Relaxed structures: Pm-3m BaNbO3(111) on R-3 CaSnF6(01-12)

2 cells of BaNbO3(111) on 2 of CaSnF6(01-12), with [10-1] along [01-1-1]; the film is strained by +3.4% and +1.9% in the plane and −2.1% along its normal. The learned potential PET-MAD placed the film on the substrate, for up to three pairs of terminations. DFT then relaxed up to 6 Å on each side of the interface, with the rest of the substrate held and the rest of the film rigid, and the same atoms of each slab alone.

The interface (10 Ba, 10 Ca, 60 F, 10 Nb, 30 O and 10 Sn atoms), relaxed in r2SCAN+rVV10:
130
Lattice="0 5.8886 0 -10.3526 0 0 0 0 44.8" pbc="T T F"
F -6.839 5.85 7.17
F -1.663 5.85 7.17
F -8.59 3.859 8.288
F -3.414 3.859 8.288
F -9.321 0.696 8.351
F -4.145 0.696 8.351
Sn -7.704 5.557 8.858
Sn -2.528 5.557 8.858
Ca -10.288 2.577 8.975
Ca -5.112 2.577 8.975
F -6.913 1.381 9.514
F -1.737 1.381 9.514
F -6.169 4.454 9.48
F -0.992 4.454 9.48
F -8.467 5.275 10.669
F -3.291 5.275 10.669
F -9.539 2.3 11.026
F -4.363 2.3 11.026
F -5.976 0.304 12.208
F -0.799 0.304 12.208
F -6.762 3.021 12.216
F -1.585 3.021 12.216
Sn -5.176 2.008 12.801
Sn 0 2.008 12.801
Ca -7.764 4.952 12.801
Ca -2.588 4.952 12.801
F -8.758 0.998 13.391
F -3.581 0.998 13.391
F -9.552 3.715 13.397
F -4.375 3.715 13.397
F -5.97 1.703 14.586
F -0.794 1.703 14.586
F -6.971 4.588 14.879
F -1.794 4.588 14.879
F -8.566 2.576 16.069
F -3.389 2.576 16.069
F -9.36 5.292 16.074
F -4.183 5.292 16.074
Ca -5.176 1.338 16.664
Ca 0 1.338 16.664
Sn -7.764 4.283 16.664
Sn -2.588 4.283 16.664
F -6.963 0.101 17.259
F -1.787 0.101 17.259
F -6.169 3.274 17.253
F -0.993 3.274 17.253
F -8.558 3.978 18.449
F -3.382 3.978 18.449
F -9.559 0.974 18.741
F -4.382 0.974 18.741
F -6.771 1.678 19.937
F -1.595 1.678 19.937
F -5.978 4.851 19.931
F -0.801 4.851 19.931
Sn -5.176 0.669 20.526
Sn 0 0.669 20.526
Ca -7.764 3.614 20.526
Ca -2.588 3.614 20.526
F -9.505 2.333 21.15
F -4.323 2.325 21.148
F -8.798 5.529 21.115
F -3.599 5.529 21.108
F -6.217 0.262 22.163
F -0.799 0.44 22.326
F -6.798 3.348 22.573
F -1.673 3.427 22.598
F -9.188 3.903 23.493
F -4.273 0.722 23.631
F -3.971 3.524 23.775
Sn -8.063 2.218 23.956
Ca -0.69 4.846 23.986
Ca -5.698 4.902 24.067
Sn -2.812 1.953 24.301
F -7.007 3.445 25.203
F -6.679 0.594 25.744
F -1.692 3.848 25.808
F -9.608 2.383 25.877
F -9.807 5.238 25.898
F -4.216 2.156 25.997
F -4.4 5.2 26.011
Nb -5.244 0.766 27.232
Nb -0.083 3.739 27.227
Ba -8.685 0.786 27.95
Ba -3.526 3.743 28.073
O -6.113 2.217 28.163
O -0.933 2.289 28.172
O -8.776 3.748 28.199
O -0.949 5.149 28.226
O -6.122 5.256 28.218
O -3.602 0.772 28.256
Nb -1.813 0.782 29.304
Nb -6.996 3.731 29.288
O -0.068 0.79 30.443
O -7.867 2.235 30.438
O -5.246 3.722 30.446
O -2.678 2.279 30.459
O -7.868 5.21 30.454
O -2.682 5.193 30.473
Ba -5.281 0.788 30.57
Ba -0.09 3.728 30.567
Nb -8.72 0.783 31.581
Nb -3.542 3.731 31.597
O -6.997 0.785 32.765
Ba -1.82 0.785 32.765
O -9.585 2.258 32.765
O -4.409 2.258 32.765
Ba -6.997 3.73 32.765
O -1.82 3.73 32.765
O -9.585 5.202 32.765
O -4.409 5.202 32.765
Nb -5.269 0.786 34.004
Nb -0.093 3.73 34.004
O -3.621 0.697 35.028
O -6.025 2.268 35.011
O -1.007 2.339 35.012
O -8.797 3.641 35.028
O -0.848 5.212 35.011
O -6.183 5.283 35.012
Ba -8.715 0.786 35.311
Ba -3.539 3.73 35.311
Nb -1.795 0.789 36.494
Nb -6.971 3.733 36.494
O -0.165 1.04 37.3
O -2.855 2.06 37.289
O -7.562 2.185 37.283
O -5.341 3.984 37.3
O -8.032 5.004 37.289
O -2.385 5.129 37.283
Ba -5.222 0.804 37.565
Ba -0.046 3.748 37.565

The strained slab of Pm-3m BaNbO3(111) alone (10 Ba, 10 Nb and 30 O atoms), relaxed in r2SCAN+rVV10:
50
Lattice="0 5.8886 0 -10.3526 0 0 0 0 24" pbc="T T F"
Nb -5.251 0.787 6.914
Nb -0.075 3.732 6.914
O -3.494 0.788 7.572
O -0.972 2.231 7.58
O -6.149 2.289 7.578
O -8.67 3.732 7.572
O -6.149 5.175 7.58
O -0.973 5.233 7.578
Ba -8.699 0.787 7.799
Ba -3.522 3.731 7.799
Nb -1.812 0.787 8.827
Nb -6.988 3.731 8.827
O -0.082 0.786 9.946
O -5.258 3.731 9.946
O -7.859 2.255 9.954
O -2.683 2.263 9.954
O -7.859 5.207 9.954
O -2.682 5.199 9.954
Ba -5.276 0.786 10.149
Ba -0.099 3.731 10.149
Nb -8.72 0.786 11.15
Nb -3.544 3.731 11.15
O -6.997 0.787 12.298
Ba -1.821 0.787 12.298
O -9.585 2.259 12.298
O -4.409 2.259 12.298
Ba -6.997 3.731 12.298
O -1.821 3.731 12.298
O -9.585 5.203 12.298
O -4.409 5.203 12.298
Nb -5.27 0.787 13.537
Nb -0.094 3.731 13.537
O -6.025 2.269 14.544
O -1.007 2.341 14.545
O -0.849 5.214 14.544
O -6.184 5.285 14.545
O -3.621 0.698 14.561
O -8.797 3.642 14.561
Ba -8.716 0.787 14.844
Ba -3.539 3.732 14.844
Nb -1.796 0.791 16.027
Nb -6.972 3.735 16.027
O -0.165 1.041 16.833
O -2.856 2.061 16.822
O -7.562 2.187 16.816
O -5.341 3.986 16.833
O -8.032 5.005 16.822
O -2.386 5.131 16.816
Ba -5.222 0.805 17.098
Ba -0.046 3.75 17.098
